Relaxed point defects in Co3Pt6Nb20Al (P2/m)

Each is one defect in a periodic cell, named by the atoms that it adds and removes. Nearby atoms may have rearranged, and its site needn't be the most stable one. Unless it was free, the lattice is the bulk crystal's, which may come from another functional.

One Co vacancy (Al2Co5Nb40Pt12, net moment 1.3 μB), relaxed in r2SCAN:
59
Lattice="0 10.2602 0 9.8371 -5.1301 -0.061 9.9326 0 -9.8995" pbc="T T T"
Nb 16.111 -2.563 -9.579
Nb 16.111 2.563 -9.579
Co 17.212 0 -9.331
Co 17.225 5.13 -9.329
Nb 18.7 -2.5 -8.905
Nb 18.7 2.5 -8.905
Nb 14.454 0 -8.734
Nb 14.436 5.13 -8.704
Nb 11.632 -1.286 -8.225
Nb 11.632 1.286 -8.225
Nb 11.662 3.841 -8.197
Nb 11.662 6.419 -8.197
Pt 14.174 -2.557 -7.573
Pt 14.174 2.557 -7.573
Pt 9.245 0 -7.432
Pt 9.227 5.13 -7.365
Nb 16.599 -3.874 -6.853
Nb 16.599 3.874 -6.853
Nb 16.601 -1.253 -6.85
Nb 16.601 1.253 -6.85
Nb 9.544 2.562 -6.225
Nb 9.544 7.698 -6.225
Nb 13.786 0 -6.037
Nb 13.786 5.13 -6.017
Pt 12.238 -2.556 -5.631
Pt 12.238 2.556 -5.631
Nb 11.13 0 -5.375
Nb 11.124 5.13 -5.333
Al 4.966 2.566 -4.95
Al 4.966 7.694 -4.95
Nb 8.646 0 -4.627
Nb 8.64 5.13 -4.586
Pt 7.532 2.574 -4.329
Pt 7.532 7.686 -4.329
Nb 5.984 0 -3.943
Nb 5.984 5.13 -3.924
Nb 10.226 -2.568 -3.735
Nb 10.226 2.568 -3.735
Nb 3.171 1.256 -3.108
Nb 3.169 3.877 -3.111
Nb 3.169 6.383 -3.111
Nb 3.171 9.004 -3.108
Pt 10.543 0 -2.595
Pt 10.525 5.13 -2.529
Pt 5.595 2.573 -2.388
Pt 5.595 7.687 -2.388
Nb 8.108 -1.289 -1.763
Nb 8.108 1.289 -1.763
Nb 8.138 3.844 -1.736
Nb 8.138 6.416 -1.736
Nb 5.333 0 -1.256
Nb 5.315 5.13 -1.226
Nb 1.069 2.63 -1.056
Nb 1.069 7.631 -1.056
Co 2.545 0 -0.631
Co 2.557 5.13 -0.63
Nb 3.658 2.567 -0.382
Nb 3.658 7.694 -0.382
Co 0 5.13 0
